Relaxed point defects in BiNbO4 (Pnna)

Each is one defect in a periodic cell, named by the atoms that it adds and removes. Nearby atoms may have rearranged, and its site needn't be the most stable one. Unless it was free, the lattice is the bulk crystal's, which may come from another functional.

One interstitial K atom (Bi16KNb16O64, charge +1), loosely relaxed in r2SCAN:
97
Lattice="11.4203 0 0 5.7101 0 -10.0313 0 11.728 0" pbc="T T T"
O 7.709 3.522 -10.029
O 6.616 8.036 -9.968
O 15.07 8.039 -10.027
O 13.328 3.609 -9.884
O 9.377 8.194 -9.915
O 16.684 10.499 -9.671
O 10.942 10.572 -9.62
O 14.718 1.023 -9.502
O 9.015 1.12 -9.544
Bi 8.238 6.591 -9.13
K 5.89 5.01 -8.963
Bi 7.06 11.691 -8.919
Bi 12.831 11.696 -8.873
Nb 9.431 2.943 -8.781
Nb 15.05 2.858 -8.825
Bi 12.923 5.853 -8.655
Nb 16.255 8.733 -8.71
Nb 10.742 8.895 -8.622
O 9.241 4.761 -7.968
O 14.851 4.755 -8.017
O 10.933 6.997 -7.981
O 5.066 2.497 -7.685
O 5.162 7.134 -7.725
O 10.751 2.279 -7.634
O 6.582 9.526 -7.634
O 12.312 9.521 -7.582
O 7.855 2.433 -7.468
O 15.088 9.565 -7.486
O 13.585 2.23 -7.431
O 9.484 9.525 -7.372
O 8.237 7.126 -7.121
O 13.782 7.055 -7.113
O 12.014 4.748 -7.041
O 6.234 4.883 -6.54
Bi 10.143 5.791 -6.342
Bi 4.249 5.854 -6.276
Nb 7.685 8.83 -6.271
Bi 9.922 0 -6.163
Nb 12.292 2.914 -6.236
Nb 6.557 3.021 -6.212
Nb 13.468 8.76 -6.18
Bi 4.193 11.708 -6.142
O 6.1 1.146 -5.518
O 11.824 1.138 -5.474
O 8.057 10.593 -5.432
O 13.758 10.571 -5.404
O 10.507 3.594 -5.205
O 4.725 3.451 -5.1
O 6.45 8.12 -5.074
O 3.613 8.123 -5.018
O 12.135 8.123 -5.04
O 9.238 8.083 -4.925
O 13.352 3.563 -4.825
O 7.646 3.52 -4.735
O 3.241 1.082 -4.559
O 8.935 1.156 -4.636
O 5.19 10.547 -4.634
O 10.869 10.56 -4.627
Bi 7.048 0.062 -3.951
Bi 12.748 0.038 -3.881
Nb 9.46 2.872 -3.786
Bi 7.241 5.774 -3.813
Nb 4.914 8.773 -3.753
Nb 10.507 8.792 -3.781
Nb 3.691 2.823 -3.714
Bi 12.918 5.826 -3.516
O 5.283 6.911 -3.127
O 9.116 4.711 -3.039
O 3.343 4.625 -2.851
O 11.003 7.034 -2.918
O 10.802 2.104 -2.736
O 6.527 9.428 -2.583
O 12.219 9.507 -2.574
O 2.128 2.077 -2.452
O 5.022 2.138 -2.549
O 7.953 2.199 -2.359
O 3.695 9.397 -2.425
O 9.415 9.481 -2.392
O 6.28 4.618 -2.236
O 8.094 6.986 -2.15
O 11.885 4.669 -2.062
O 2.458 6.996 -1.975
Bi 4.531 5.73 -1.504
Bi 9.934 5.883 -1.48
Nb 0.842 2.828 -1.289
Nb 6.594 2.859 -1.256
Nb 7.721 8.744 -1.262
Nb 2.008 8.861 -1.344
Bi 4.252 0.049 -1.089
Bi 9.924 11.635 -1.107
O 0.402 1.098 -0.442
O 6.159 1.128 -0.403
O 8.054 10.521 -0.387
O 2.364 10.578 -0.424
O 10.357 3.368 -0.321
O 4.812 3.615 -0.192
O 6.504 8.088 0

One interstitial K atom (Bi16KNb16O64, charge -1), loosely relaxed in r2SCAN:
97
Lattice="11.4203 0 0 5.7101 0 -10.0313 0 11.728 0" pbc="T T T"
O 8.815 1.413 -9.955
O 16.457 3.65 -9.959
O 9.302 7.95 -9.997
O 6.435 8.094 -10.007
O 14.945 8.155 -9.991
O 11.694 9.827 -9.94
O 14.968 1.167 -9.688
O 16.7 10.576 -9.715
Bi 7.082 0.047 -9.047
Bi 13.315 0.051 -8.93
Nb 9.348 2.966 -8.911
K 10.34 11.61 -8.873
Nb 10.662 8.56 -8.835
Nb 16.226 8.842 -8.773
Nb 15.206 2.991 -8.747
Bi 7.116 5.899 -8.67
Bi 12.854 5.811 -8.579
O 8.984 4.76 -8.019
O 14.8 4.689 -7.856
O 5.2 7.1 -7.909
O 10.989 6.929 -7.823
O 10.527 2.231 -7.66
O 13.479 2.221 -7.666
O 7.712 2.309 -7.637
O 9.425 9.466 -7.627
O 6.509 9.554 -7.591
O 15.017 9.61 -7.552
O 4.903 2.199 -7.438
O 12.142 9.434 -7.411
O 11.759 4.628 -7.102
O 6.164 4.739 -7.117
O 8.086 7.034 -7.102
O 13.802 7.034 -7.041
Bi 9.904 5.754 -6.378
Bi 4.286 5.942 -6.35
Nb 12.304 2.888 -6.299
Nb 6.578 2.966 -6.284
Nb 7.753 8.857 -6.349
Nb 13.391 8.846 -6.178
Bi 4.317 0.028 -6.042
Bi 9.975 0.006 -5.927
O 11.868 1.173 -5.543
O 6.223 1.197 -5.361
O 8.058 10.582 -5.385
O 13.836 10.598 -5.328
O 7.825 3.658 -5.053
O 13.509 3.705 -5.11
O 9.373 8.111 -5.068
O 3.739 8.151 -5.115
O 6.49 8.227 -5.072
O 10.62 3.531 -5.025
O 4.959 3.685 -5.04
O 12.285 8.115 -4.847
O 3.237 1.305 -4.742
O 10.908 10.55 -4.502
O 9.041 1.136 -4.431
O 5.118 10.746 -4.299
Bi 7.128 0.047 -3.772
Nb 3.731 3.017 -3.792
Nb 4.915 8.756 -3.782
Bi 12.935 0.106 -3.719
Nb 9.399 2.988 -3.713
Nb 10.492 8.798 -3.724
Bi 7.145 5.894 -3.585
Bi 12.803 5.903 -3.632
O 3.304 4.747 -2.957
O 5.216 6.99 -2.98
O 9.011 4.771 -2.92
O 10.95 7.044 -2.864
O 1.975 2.375 -2.673
O 7.674 2.266 -2.587
O 6.573 9.369 -2.586
O 4.863 2.178 -2.523
O 10.537 2.33 -2.38
O 3.681 9.357 -2.445
O 9.295 9.386 -2.443
O 12.214 9.58 -2.435
O 6.162 4.694 -2.123
O 11.785 4.722 -2.149
O 2.347 7.02 -2.085
O 8.068 7.047 -2.042
Bi 3.932 11.626 -1.888
Bi 4.338 5.832 -1.361
Bi 9.899 5.97 -1.357
Nb 0.874 3.024 -1.292
Bi 10.1 11.701 -1.314
Nb 6.579 2.899 -1.165
Nb 1.972 8.757 -1.223
Nb 7.495 8.836 -1.062
O 0.505 1.14 -0.609
O 8.26 10.652 -0.568
O 2.533 10.508 -0.328
O 6.395 1.235 -0.214
O 4.944 3.7 -0.089
O 2.065 3.887 -0.102
O 6.398 7.479 -0.063
O 7.902 3.656 -0.049

One interstitial K atom (Bi16KNb16O64, atomic moments summing to 0.9 μB), loosely relaxed in r2SCAN:
97
Lattice="11.4203 0 0 5.7101 0 -10.0313 0 11.728 0" pbc="T T T"
O 13.377 3.648 -9.954
O 9.293 8.005 -9.99
O 7.6 3.621 -9.883
O 14.956 8.22 -9.856
O 8.951 1.067 -9.551
O 14.706 1.154 -9.618
O 10.92 10.567 -9.634
O 16.625 10.592 -9.633
K 11.377 5.356 -9.16
Bi 14.08 6.278 -9.049
Bi 7.082 11.7 -8.889
Bi 12.759 11.687 -8.917
Nb 9.314 2.873 -8.806
Nb 15.149 2.901 -8.768
Bi 7.186 5.872 -8.671
Nb 10.5 8.763 -8.724
Nb 16.364 8.868 -8.697
O 9.107 4.759 -8.003
O 5.19 6.967 -8.028
O 14.939 4.649 -7.765
O 12.329 9.497 -7.709
O 5.045 2.222 -7.636
O 10.677 2.381 -7.619
O 10.808 7.247 -7.624
O 6.575 9.513 -7.627
O 13.536 2.322 -7.524
O 9.323 9.629 -7.512
O 7.844 2.209 -7.432
O 15.219 9.543 -7.354
O 6.305 4.734 -7.068
O 8.037 7.045 -7.096
O 14.036 7.071 -7.05
O 11.854 4.828 -6.771
Nb 12.248 3.026 -6.308
Bi 4.502 5.825 -6.27
Bi 9.92 5.864 -6.277
Nb 13.42 8.797 -6.322
Bi 9.882 0.04 -6.154
Nb 6.579 2.916 -6.22
Nb 7.712 8.809 -6.238
Bi 4.212 11.712 -6.172
O 11.789 1.167 -5.534
O 13.751 10.612 -5.487
O 6.113 1.168 -5.427
O 8.014 10.601 -5.405
O 4.818 3.61 -5.212
O 6.399 8.158 -5.07
O 9.297 8.155 -5.055
O 12.18 8.178 -5.091
O 10.5 3.527 -5.028
O 13.349 3.547 -4.851
O 7.679 3.606 -4.853
O 3.544 8.16 -4.904
O 3.223 1.17 -4.66
O 10.879 10.586 -4.656
O 5.149 10.618 -4.582
O 8.951 1.127 -4.542
Bi 12.734 0.041 -3.998
Bi 7.049 0.033 -3.853
Bi 12.869 5.784 -3.875
Nb 3.721 2.876 -3.818
Nb 4.824 8.833 -3.762
Nb 10.564 8.794 -3.784
Nb 9.4 2.872 -3.704
Bi 7.214 5.835 -3.498
O 3.372 4.769 -3.18
O 10.967 6.947 -3.192
O 5.29 7.049 -2.936
O 9.035 4.647 -2.802
O 5.032 2.192 -2.691
O 6.553 9.519 -2.608
O 12.229 9.489 -2.606
O 10.687 2.166 -2.503
O 7.804 2.159 -2.431
O 2.215 2.262 -2.397
O 9.418 9.405 -2.417
O 12.002 4.624 -2.257
O 3.72 9.477 -2.348
O 2.327 7.034 -2.244
O 6.138 4.694 -2.059
O 8.174 6.997 -1.967
Bi 4.114 5.918 -1.588
Bi 10.245 5.814 -1.475
Nb 0.859 2.885 -1.266
Nb 1.972 8.785 -1.302
Nb 7.657 8.816 -1.266
Nb 6.551 2.889 -1.23
Bi 9.943 0.017 -1.135
Bi 4.202 11.683 -1.108
O 0.433 1.135 -0.43
O 6.108 1.126 -0.441
O 2.327 10.533 -0.397
O 8.049 10.59 -0.439
O 4.665 3.381 -0.253
O 10.512 3.67 -0.138
O 0.728 8.103 -0.064
O 6.429 8.075 -0.046

One interstitial Ag atom (AgBi16Nb16O64, charge +1), loosely relaxed in r2SCAN:
97
Lattice="11.4203 0 0 5.7101 0 -10.0313 0 11.728 0" pbc="T T T"
O 13.357 3.642 -9.932
O 14.985 8.062 -9.943
O 9.166 7.993 -9.756
O 9.013 1.138 -9.563
O 14.655 1.087 -9.559
O 10.899 10.545 -9.614
O 16.627 10.58 -9.605
Bi 7.103 0.032 -8.916
Ag 6.15 4.173 -8.924
Bi 7.493 6.533 -8.908
Bi 12.766 11.686 -8.881
Nb 15.014 2.876 -8.779
Nb 9.44 2.975 -8.795
Nb 16.234 8.811 -8.774
Nb 10.556 8.81 -8.701
Bi 12.92 5.912 -8.627
O 9.16 4.809 -8.078
O 14.842 4.756 -7.994
O 5.409 7.071 -7.982
O 11.053 7.075 -7.863
O 4.951 2.314 -7.595
O 10.681 2.292 -7.588
O 6.581 9.535 -7.574
O 12.272 9.514 -7.608
O 13.5 2.279 -7.51
O 7.794 2.378 -7.535
O 9.449 9.537 -7.354
O 15.153 9.481 -7.391
O 11.95 4.746 -7.093
O 13.893 7.069 -7.109
O 8.212 7.137 -7.047
O 6.293 4.808 -6.887
Bi 10.047 5.823 -6.415
Bi 4.418 5.894 -6.44
Nb 13.391 8.788 -6.254
Nb 6.581 2.973 -6.192
Nb 12.266 2.957 -6.238
Nb 7.683 8.871 -6.212
Bi 4.253 11.677 -6.154
Bi 9.935 0.001 -6.129
O 6.126 1.165 -5.453
O 11.833 1.16 -5.477
O 13.78 10.584 -5.461
O 8.067 10.601 -5.353
O 4.839 3.625 -5.102
O 10.543 3.619 -5.144
O 6.406 8.113 -5.047
O 12.132 8.113 -5.047
O 13.405 3.628 -4.913
O 3.546 8.145 -4.9
O 9.244 8.097 -4.888
O 7.707 3.616 -4.844
O 3.263 1.17 -4.685
O 8.922 1.197 -4.646
O 10.889 10.577 -4.588
O 5.178 10.583 -4.549
Bi 12.797 0.031 -3.934
Bi 7.055 0.063 -3.864
Nb 3.731 2.884 -3.792
Nb 9.441 2.903 -3.773
Nb 4.878 8.752 -3.751
Bi 7.214 5.85 -3.652
Nb 10.526 8.784 -3.736
Bi 12.913 5.878 -3.592
O 5.292 6.975 -2.951
O 3.327 4.645 -2.887
O 9.073 4.692 -2.933
O 11.017 7.029 -2.892
O 10.748 2.081 -2.701
O 2.109 2.099 -2.586
O 4.989 2.164 -2.591
O 6.592 9.477 -2.595
O 12.298 9.499 -2.619
O 7.883 2.21 -2.434
O 3.781 9.398 -2.291
O 9.448 9.47 -2.342
O 6.21 4.642 -2.178
O 11.86 4.635 -2.181
O 2.408 6.973 -1.966
O 8.131 6.98 -2.046
Nb 0.854 2.83 -1.417
Bi 4.386 5.747 -1.402
Bi 10.024 5.823 -1.393
Nb 2.051 8.861 -1.35
Nb 6.581 2.892 -1.252
Nb 7.676 8.758 -1.243
Bi 4.243 0.031 -1.102
Bi 9.9 11.686 -1.102
O 0.42 1.148 -0.447
O 6.143 1.119 -0.437
O 8.055 10.521 -0.354
O 2.364 10.58 -0.397
O 10.353 3.442 -0.313
O 2.121 3.527 -0.176
O 4.857 3.585 -0.173
O 6.387 8.101 -0.04
O 0.778 8.211 -0.015

One interstitial Ag atom (AgBi16Nb16O64, charge +3), loosely relaxed in r2SCAN:
97
Lattice="11.4203 0 0 5.7101 0 -10.0313 0 11.728 0" pbc="T T T"
O 13.407 3.668 -10.004
O 9.304 8.052 -9.99
O 15.021 8.059 -9.986
O 16.666 10.548 -9.677
O 10.955 10.561 -9.669
O 14.738 1.139 -9.58
O 9.012 1.153 -9.547
Bi 7.108 11.596 -8.941
Bi 12.775 11.66 -8.909
Nb 14.755 2.941 -8.783
Ag 6.276 2.978 -8.8
Nb 9.473 2.951 -8.807
Nb 10.522 8.807 -8.788
Nb 16.24 8.808 -8.787
Bi 12.858 5.97 -8.673
Bi 7.186 6.044 -8.628
O 9.077 4.76 -8.026
O 14.803 4.781 -8.015
O 5.322 7.1 -7.898
O 11.029 7.085 -7.913
O 12.262 9.549 -7.62
O 6.568 9.553 -7.621
O 10.622 2.279 -7.509
O 13.454 2.265 -7.511
O 4.877 2.397 -7.517
O 7.679 2.41 -7.508
O 9.408 9.56 -7.47
O 15.121 9.551 -7.466
O 11.924 4.74 -7.128
O 8.196 7.112 -7.134
O 13.86 7.085 -7.149
O 6.256 4.829 -7.006
Bi 4.308 5.921 -6.418
Bi 10.031 5.882 -6.444
Nb 7.699 8.848 -6.272
Nb 13.393 8.814 -6.302
Bi 9.973 0.011 -6.152
Nb 12.2 2.988 -6.187
Bi 4.26 11.68 -6.165
Nb 6.483 3.052 -5.998
O 13.822 10.601 -5.471
O 6.152 1.239 -5.391
O 11.859 1.193 -5.427
O 8.097 10.616 -5.431
O 4.872 3.746 -5.068
O 10.579 3.679 -5.093
O 6.469 8.134 -5.061
O 3.611 8.138 -5.008
O 9.31 8.142 -4.985
O 12.178 8.141 -5.046
O 13.436 3.634 -4.942
O 7.752 3.721 -4.842
O 3.306 1.209 -4.682
O 8.957 1.248 -4.679
O 5.243 10.601 -4.605
O 10.934 10.604 -4.591
Bi 7.109 11.705 -3.885
Bi 12.825 11.679 -3.927
Nb 3.704 2.91 -3.78
Nb 9.404 2.955 -3.786
Nb 4.842 8.8 -3.764
Nb 10.554 8.806 -3.761
Bi 12.903 5.902 -3.663
Bi 7.201 5.942 -3.616
O 3.322 4.67 -2.908
O 9.084 4.689 -2.871
O 5.305 7.038 -2.937
O 11.023 7.032 -2.93
O 10.724 2.139 -2.655
O 5.016 2.23 -2.608
O 6.584 9.506 -2.606
O 12.287 9.509 -2.59
O 2.209 2.145 -2.536
O 7.874 2.227 -2.47
O 3.717 9.492 -2.423
O 9.437 9.489 -2.401
O 11.913 4.644 -2.191
O 6.206 4.694 -2.152
O 2.446 7.012 -2.106
O 8.181 7.021 -2.052
Nb 12.225 2.817 -1.553
Nb 6.532 2.893 -1.351
Bi 4.334 5.857 -1.409
Bi 10.051 5.916 -1.388
Nb 1.996 8.769 -1.287
Nb 7.692 8.801 -1.261
Bi 4.231 0.013 -1.108
Bi 9.94 11.694 -1.139
O 0.495 1.084 -0.558
O 6.156 1.171 -0.442
O 2.426 10.524 -0.392
O 8.1 10.546 -0.379
O 10.577 3.486 -0.087
O 4.861 3.607 -0.134
O 1.97 3.556 -0.033
O 0.767 8.092 -0.023
O 6.459 8.101 -0.03

One interstitial Ag atom (AgBi16Nb16O64, charge -1), loosely relaxed in r2SCAN:
97
Lattice="11.4203 0 0 5.7101 0 -10.0313 0 11.728 0" pbc="T T T"
O 6.567 8.105 -9.97
O 12.321 8.148 -9.952
O 7.694 3.632 -9.941
O 9.008 1.074 -9.56
O 14.769 1.131 -9.591
O 10.971 10.574 -9.61
O 16.718 10.574 -9.636
Bi 13.567 6.113 -9.231
Ag 11.214 5.112 -8.948
Bi 7.146 11.651 -8.878
Bi 12.832 11.71 -8.902
Nb 15.139 2.908 -8.755
Nb 16.303 8.823 -8.773
Nb 9.293 2.851 -8.731
Nb 10.534 8.771 -8.722
Bi 7.135 5.864 -8.636
O 5.202 6.981 -8.011
O 9.027 4.73 -7.901
O 14.71 4.629 -7.842
O 10.737 7.204 -7.663
O 13.433 2.259 -7.582
O 12.208 9.539 -7.581
O 9.247 9.589 -7.603
O 4.927 2.225 -7.492
O 7.736 2.204 -7.515
O 10.587 2.316 -7.48
O 6.469 9.514 -7.516
O 15.094 9.559 -7.522
O 13.897 7.089 -7.261
O 6.171 4.711 -7.093
O 8 7.028 -7.059
O 11.773 4.781 -6.761
Bi 4.275 5.86 -6.416
Nb 13.421 8.772 -6.356
Nb 12.266 3.01 -6.268
Nb 7.7 8.833 -6.252
Nb 6.548 2.946 -6.212
Bi 9.875 5.906 -6.224
Bi 4.272 11.716 -6.165
Bi 9.985 0.046 -6.116
O 11.861 1.163 -5.451
O 13.831 10.569 -5.484
O 6.159 1.175 -5.395
O 8.092 10.599 -5.415
O 4.899 3.628 -5.068
O 3.657 8.091 -5.067
O 9.387 8.153 -5.133
O 7.774 3.623 -4.96
O 12.259 8.135 -5.039
O 10.615 3.505 -4.889
O 13.462 3.595 -4.925
O 6.521 8.148 -4.944
O 3.28 1.163 -4.655
O 5.226 10.578 -4.611
O 10.981 10.564 -4.648
O 9.023 1.132 -4.532
Bi 12.853 11.72 -3.965
Bi 7.121 0.027 -3.859
Nb 3.722 2.908 -3.76
Nb 4.83 8.808 -3.796
Nb 10.585 8.785 -3.797
Nb 9.395 2.911 -3.66
Bi 12.881 5.787 -3.718
Bi 7.142 5.868 -3.567
O 10.939 6.965 -3.121
O 3.33 4.683 -2.97
O 5.272 7.051 -2.897
O 8.983 4.678 -2.796
O 4.941 2.141 -2.566
O 7.693 2.164 -2.552
O 9.337 9.477 -2.555
O 2.094 2.211 -2.471
O 12.183 9.449 -2.525
O 3.632 9.489 -2.503
O 6.456 9.539 -2.508
O 10.568 2.197 -2.345
O 11.925 4.629 -2.188
O 6.125 4.678 -2.105
O 2.339 7.011 -2.148
O 8.111 7.034 -2.06
Bi 4.252 5.907 -1.405
Bi 10.094 5.884 -1.378
Nb 6.534 2.897 -1.252
Nb 2.004 8.768 -1.279
Nb 7.711 8.872 -1.296
Nb 0.857 2.908 -1.243
Bi 10.033 0.031 -1.116
Bi 4.275 11.684 -1.099
O 6.17 1.126 -0.418
O 0.471 1.154 -0.358
O 2.393 10.54 -0.418
O 8.113 10.619 -0.447
O 4.74 3.383 -0.149
O 3.725 8.051 -0.085
O 9.427 8.244 -0.082
O 7.798 3.548 -0.04
O 10.597 3.695 -0.003

One interstitial Ag atom (AgBi16Nb16O64, atomic moments summing to 0.8 μB), loosely relaxed in r2SCAN:
97
Lattice="11.4203 0 0 5.7101 0 -10.0313 0 11.728 0" pbc="T T T"
O 7.703 3.633 -9.964
O 6.528 8.097 -9.985
O 15.057 8.149 -9.998
O 12.3 8.127 -9.944
O 9.004 1.09 -9.579
O 14.747 1.15 -9.626
O 10.976 10.565 -9.619
O 16.692 10.564 -9.629
Bi 13.613 6.217 -9.148
Ag 11.216 5.172 -8.975
Bi 7.134 11.663 -8.885
Bi 12.839 11.72 -8.914
Nb 15.132 2.918 -8.766
Nb 9.307 2.853 -8.73
Nb 10.529 8.774 -8.746
Nb 16.299 8.826 -8.742
Bi 7.137 5.867 -8.62
O 9.011 4.71 -7.889
O 14.774 4.679 -7.883
O 5.226 7.008 -7.944
O 10.78 7.13 -7.759
O 13.446 2.279 -7.595
O 12.199 9.522 -7.556
O 9.279 9.552 -7.573
O 4.919 2.234 -7.51
O 7.733 2.205 -7.535
O 10.591 2.299 -7.488
O 6.485 9.515 -7.518
O 15.097 9.556 -7.486
O 13.896 7.092 -7.199
O 6.174 4.715 -7.08
O 8.029 7.024 -7.054
O 11.806 4.774 -6.831
Bi 4.302 5.849 -6.369
Nb 12.274 3.01 -6.28
Nb 13.41 8.802 -6.314
Nb 6.553 2.942 -6.223
Bi 9.903 5.906 -6.248
Nb 7.698 8.823 -6.243
Bi 4.266 11.722 -6.161
Bi 9.996 0.027 -6.128
O 11.866 1.16 -5.462
O 6.156 1.167 -5.412
O 8.107 10.583 -5.407
O 13.823 10.574 -5.45
O 4.903 3.619 -5.063
O 9.394 8.137 -5.112
O 7.773 3.612 -4.97
O 3.647 8.085 -5.049
O 12.247 8.12 -5.013
O 10.623 3.53 -4.923
O 13.471 3.608 -4.946
O 6.52 8.14 -4.94
O 9.015 1.134 -4.57
O 3.281 1.164 -4.643
O 5.229 10.577 -4.615
O 10.961 10.569 -4.618
Bi 7.123 0.026 -3.877
Bi 12.843 0.026 -3.942
Nb 3.719 2.907 -3.76
Nb 4.818 8.815 -3.791
Nb 10.588 8.79 -3.79
Nb 9.409 2.896 -3.698
Bi 12.876 5.803 -3.734
Bi 7.137 5.87 -3.565
O 10.948 6.956 -3.089
O 3.314 4.697 -2.979
O 5.259 7.047 -2.908
O 8.989 4.669 -2.844
O 2.078 2.219 -2.495
O 4.924 2.163 -2.538
O 7.714 2.17 -2.546
O 9.349 9.416 -2.502
O 3.626 9.491 -2.497
O 6.452 9.53 -2.5
O 12.183 9.457 -2.524
O 10.582 2.179 -2.39
O 11.909 4.64 -2.194
O 2.342 7.013 -2.151
O 6.111 4.676 -2.114
O 8.094 7.004 -2.017
Bi 10.119 5.827 -1.446
Bi 4.215 5.91 -1.438
Nb 6.551 2.908 -1.26
Nb 1.987 8.775 -1.268
Nb 7.699 8.86 -1.298
Nb 0.854 2.903 -1.242
Bi 10.024 0.028 -1.124
Bi 4.278 11.691 -1.108
O 0.466 1.144 -0.377
O 6.163 1.138 -0.415
O 2.39 10.539 -0.41
O 8.118 10.596 -0.438
O 4.772 3.443 -0.121
O 3.697 8.064 -0.083
O 7.774 3.614 -0.03
O 10.593 3.664 -0.042

One interstitial Ag atom (AgBi16Nb16O64, charge +2, atomic moments summing to 0.9 μB), loosely relaxed in r2SCAN:
97
Lattice="11.4203 0 0 5.7101 0 -10.0313 0 11.728 0" pbc="T T T"
O 7.587 3.61 -9.982
O 13.322 3.625 -9.868
O 14.957 8.061 -9.91
O 9.166 7.983 -9.746
O 14.671 1.066 -9.598
O 8.958 1.176 -9.591
O 10.887 10.552 -9.619
O 16.615 10.559 -9.636
Bi 7.069 0.024 -8.934
Ag 5.812 4.275 -8.87
Bi 7.54 6.495 -8.903
Bi 12.73 11.615 -8.897
Nb 9.403 2.989 -8.785
Nb 16.244 8.801 -8.778
Nb 14.885 2.762 -8.724
Nb 10.553 8.804 -8.706
Bi 12.973 5.93 -8.628
O 9.198 4.844 -8.091
O 15.01 4.771 -8.054
O 5.451 7.079 -7.978
O 11.103 7.086 -7.876
O 12.331 9.504 -7.663
O 4.954 2.319 -7.628
O 10.681 2.33 -7.618
O 6.61 9.552 -7.607
O 13.5 2.272 -7.459
O 7.825 2.369 -7.485
O 15.185 9.484 -7.374
O 9.488 9.54 -7.34
O 12.012 4.757 -7.084
O 13.944 7.035 -7.076
O 8.255 7.15 -7.059
O 6.39 4.812 -6.952
Bi 4.478 5.939 -6.409
Bi 10.079 5.865 -6.422
Nb 13.408 8.781 -6.263
Nb 6.586 2.942 -6.186
Nb 12.194 2.983 -6.176
Nb 7.672 8.866 -6.221
Bi 4.227 11.666 -6.139
Bi 9.906 11.722 -6.126
O 11.823 1.148 -5.499
O 6.116 1.151 -5.465
O 13.763 10.572 -5.441
O 8.056 10.59 -5.344
O 10.513 3.614 -5.165
O 4.827 3.653 -5.154
O 6.374 8.095 -5.102
O 12.113 8.126 -5.095
O 13.373 3.584 -4.862
O 3.538 8.14 -4.892
O 9.23 8.098 -4.882
O 7.669 3.603 -4.813
O 3.257 1.169 -4.644
O 8.916 1.187 -4.61
O 5.174 10.577 -4.554
O 10.881 10.583 -4.587
Bi 7.022 0.029 -3.856
Bi 12.772 0.021 -3.937
Nb 3.761 2.893 -3.803
Nb 9.413 2.889 -3.75
Nb 10.531 8.776 -3.75
Nb 4.87 8.748 -3.735
Bi 7.228 5.843 -3.65
Bi 12.952 5.878 -3.595
O 9.098 4.701 -2.954
O 5.312 6.978 -2.96
O 3.372 4.658 -2.902
O 11.049 7.029 -2.929
O 10.785 2.124 -2.717
O 5.062 2.178 -2.65
O 6.62 9.467 -2.644
O 12.314 9.511 -2.639
O 2.213 2.159 -2.447
O 7.919 2.241 -2.381
O 3.792 9.399 -2.282
O 9.476 9.453 -2.328
O 11.901 4.638 -2.186
O 6.247 4.66 -2.138
O 8.158 6.979 -2.059
O 2.432 6.98 -1.971
Nb 0.844 2.823 -1.397
Bi 4.411 5.765 -1.398
Bi 10.061 5.83 -1.423
Nb 7.674 8.738 -1.264
Nb 2.037 8.852 -1.348
Nb 6.56 2.887 -1.237
Bi 9.9 11.634 -1.153
Bi 4.209 0.053 -1.102
O 0.397 1.115 -0.495
O 6.119 1.123 -0.435
O 8.041 10.517 -0.392
O 2.367 10.568 -0.387
O 10.351 3.468 -0.326
O 4.76 3.562 -0.239
O 6.365 8.095 -0.083
O 0.771 8.188 -0.035

One interstitial Cu atom (Bi16CuNb16O64, charge +1), loosely relaxed in r2SCAN:
97
Lattice="11.4203 0 0 5.7101 0 -10.0313 0 11.728 0" pbc="T T T"
O 13.385 3.636 -9.963
O 6.513 8.144 -9.979
O 12.166 8.106 -10.001
O 15.035 8.067 -9.97
O 9.266 8.013 -9.881
O 14.686 1.117 -9.598
O 9.005 1.158 -9.601
O 10.931 10.553 -9.607
O 16.659 10.572 -9.614
Bi 7.13 0.03 -8.915
Cu 6.096 3.825 -8.894
Bi 12.787 11.705 -8.889
Nb 15.001 2.884 -8.758
Nb 9.425 2.957 -8.775
Nb 16.247 8.822 -8.768
Bi 7.29 6.238 -8.726
Nb 10.532 8.794 -8.729
Bi 12.872 5.917 -8.629
O 14.775 4.742 -7.983
O 9.092 4.768 -8
O 5.348 7.068 -7.926
O 11.018 7.068 -7.853
O 4.911 2.269 -7.542
O 7.76 2.289 -7.545
O 10.635 2.258 -7.539
O 13.457 2.253 -7.543
O 6.529 9.537 -7.513
O 12.244 9.523 -7.545
O 9.395 9.521 -7.403
O 15.109 9.497 -7.429
O 6.231 4.722 -7.174
O 11.904 4.725 -7.112
O 13.864 7.043 -7.09
O 8.156 7.083 -7.016
Bi 10.023 5.835 -6.385
Bi 4.35 5.858 -6.441
Nb 13.402 8.8 -6.255
Nb 6.584 2.944 -6.204
Nb 12.262 2.958 -6.24
Nb 7.694 8.865 -6.21
Bi 9.97 0.003 -6.117
Bi 4.275 11.685 -6.137
O 6.157 1.179 -5.418
O 11.855 1.17 -5.437
O 13.825 10.577 -5.417
O 8.105 10.598 -5.343
O 10.583 3.633 -5.1
O 4.907 3.671 -5.097
O 13.458 3.642 -4.976
O 7.759 3.691 -4.965
O 3.622 8.114 -4.96
O 6.483 8.131 -4.961
O 12.204 8.127 -4.973
O 9.322 8.111 -4.939
O 3.287 1.193 -4.672
O 8.956 1.208 -4.636
O 10.937 10.592 -4.566
O 5.221 10.597 -4.543
Bi 12.837 0.023 -3.909
Bi 7.098 0.045 -3.846
Nb 3.747 2.926 -3.799
Nb 9.428 2.935 -3.767
Nb 4.859 8.781 -3.737
Nb 10.55 8.802 -3.726
Bi 7.169 5.895 -3.617
Bi 12.882 5.902 -3.611
O 3.328 4.683 -2.919
O 9.054 4.709 -2.919
O 5.287 7.023 -2.889
O 11.006 7.036 -2.882
O 2.12 2.19 -2.563
O 4.968 2.2 -2.578
O 10.703 2.159 -2.622
O 7.819 2.257 -2.503
O 6.55 9.516 -2.525
O 12.256 9.518 -2.522
O 3.716 9.441 -2.358
O 9.414 9.483 -2.377
O 6.179 4.684 -2.131
O 11.877 4.67 -2.144
O 2.406 7.001 -2.028
O 8.129 7.008 -2.044
Nb 0.849 2.87 -1.388
Bi 4.319 5.808 -1.385
Bi 10.015 5.852 -1.379
Nb 6.56 2.917 -1.258
Nb 2.02 8.822 -1.27
Nb 7.683 8.784 -1.227
Bi 4.26 0 -1.103
Bi 9.944 11.686 -1.11
O 0.445 1.14 -0.458
O 6.157 1.131 -0.444
O 2.408 10.558 -0.363
O 8.101 10.533 -0.343
O 10.448 3.512 -0.198
O 4.838 3.588 -0.129
O 2.005 3.579 -0.01
